Relaxed structures: In0.25Al0.0625Ga0.6875As0.3125Sb0.6875/In0.625Ga0.375As on InP(001)

Each layer is strained to the substrate's lattice, and an alloy is one quasirandom cell.

Bulk In0.25Al0.0625Ga0.6875As0.3125Sb0.6875, strained in its (001) plane (1 Al, 5 As, 11 Ga, 4 In and 11 Sb atoms), relaxed in r2SCAN+rVV10:
32
Lattice="8.3226 0 0 0 8.3226 0 0 0 12.5059" pbc="T T T"
Ga 4.208 0.03 0.832
Ga 8.294 0.12 0.778
Ga 0.048 4.057 0.859
Ga 4.12 4.13 0.922
As 6.252 0.05 2.167
As 6.238 4.116 2.161
Sb 2.09 0.039 2.374
As 2.104 4.106 2.354
In 6.225 6.235 3.678
In 6.134 2.094 3.815
Ga 2.095 6.125 3.78
Ga 2.183 2.181 3.894
Sb 0.078 2.174 5.382
Sb 0.06 6.132 5.374
As 4.069 2.1 5.461
Sb 4.096 6.237 5.474
Ga 4.086 0.126 6.958
Ga 4.117 4.048 6.966
Ga 0.041 4.151 7.033
In 0.044 8.314 7.014
Sb 6.239 4.034 8.497
Sb 6.139 0.13 8.591
Sb 2.156 0.028 8.745
Sb 2.083 4.128 8.651
Ga 2.111 6.216 10.225
In 6.21 6.205 10.162
Ga 1.995 2.101 10.323
Al 6.35 2.122 10.298
As 0.008 2.108 11.8
Sb 4.163 2.117 11.788
Sb 0.071 6.231 11.85
Sb 4.089 6.21 11.888

A superlattice of the two layers (1 Al, 33 As, 24 Ga, 23 In and 15 Sb atoms), relaxed in r2SCAN:
96
Lattice="8.3226 0 0 0 8.3226 0 0 0 36.6584" pbc="T T T"
Ga 8.295 0.025 0.84
Ga 4.205 8.319 0.812
Ga 0.048 4.144 0.937
Ga 4.132 4.16 0.867
As 6.23 0.027 2.179
As 6.211 4.137 2.173
Sb 2.112 0.002 2.389
As 2.14 4.147 2.355
In 6.194 6.235 3.706
In 6.134 2.094 3.8
Ga 2.135 6.122 3.824
Ga 2.195 2.186 3.859
As 4.07 2.104 5.45
Sb 0.089 2.171 5.356
Sb 0.061 6.128 5.363
Sb 4.105 6.241 5.53
Ga 4.084 0.147 6.967
Ga 4.122 4.036 6.979
Ga 0.044 4.145 7.016
In 0.045 8.312 6.999
Sb 6.252 4.028 8.493
Sb 6.144 0.136 8.585
Sb 2.079 4.126 8.644
Sb 2.151 0.031 8.74
Ga 2.116 6.216 10.216
In 6.213 6.206 10.151
Ga 1.99 2.103 10.313
Al 6.354 2.12 10.293
As 0.009 2.101 11.784
Sb 4.162 2.128 11.772
Sb 0.076 6.239 11.839
Sb 4.092 6.201 11.881
Ga 4.212 0.036 13.307
Ga 8.305 0.126 13.284
Ga 0.049 4.052 13.331
Ga 4.119 4.126 13.435
As 6.247 0.064 14.646
As 6.26 4.114 14.646
As 2.075 4.095 14.847
Sb 2.111 0.057 14.87
In 6.257 6.244 16.142
Ga 2.073 6.126 16.247
In 6.138 2.101 16.308
Ga 2.179 2.19 16.422
Sb 0.061 2.098 17.9
Sb 0.065 6.224 17.867
Sb 4.101 6.155 17.873
As 4.09 2.189 17.957
In 4.112 0.073 19.514
Ga 4.135 4.102 19.498
In 0.046 8.315 19.647
In 8.322 4.167 19.68
As 6.076 4.146 21.008
As 6.204 0.006 21.092
As 2.223 4.148 21.064
As 2.118 0.007 21.208
In 6.189 2.106 22.64
In 6.167 6.209 22.617
In 2.129 2.125 22.726
In 2.149 6.194 22.703
As 8.285 2.187 24.189
As 8.285 6.129 24.155
As 4.197 2.076 24.328
As 4.197 6.243 24.329
Ga 8.268 4.166 25.628
In 8.269 8.311 25.635
Ga 4.198 4.159 25.663
Ga 4.205 8.322 25.681
As 2.067 4.162 26.911
As 2.175 8.319 27.02
As 6.235 4.162 27.093
As 6.137 8.32 27.203
In 2.112 2.116 28.522
Ga 6.199 2.117 28.528
In 2.113 6.204 28.525
Ga 6.198 6.203 28.529
As 8.219 2.077 29.912
As 8.218 6.243 29.911
As 4.256 2.186 30.047
As 4.257 6.134 30.042
Ga 4.213 4.163 31.515
In 8.293 4.16 31.476
In 4.214 8.318 31.512
In 8.266 8.321 31.485
As 2.175 4.167 32.913
As 6.168 4.165 32.998
As 2.068 8.314 32.999
As 6.254 8.315 33.131
In 2.097 2.101 34.531
In 6.235 2.126 34.62
In 2.083 6.219 34.556
In 6.252 6.192 34.638
As 0.033 2.117 36.159
As 4.136 2.094 36.161
As 0.032 6.213 36.205
As 4.143 6.224 36.164
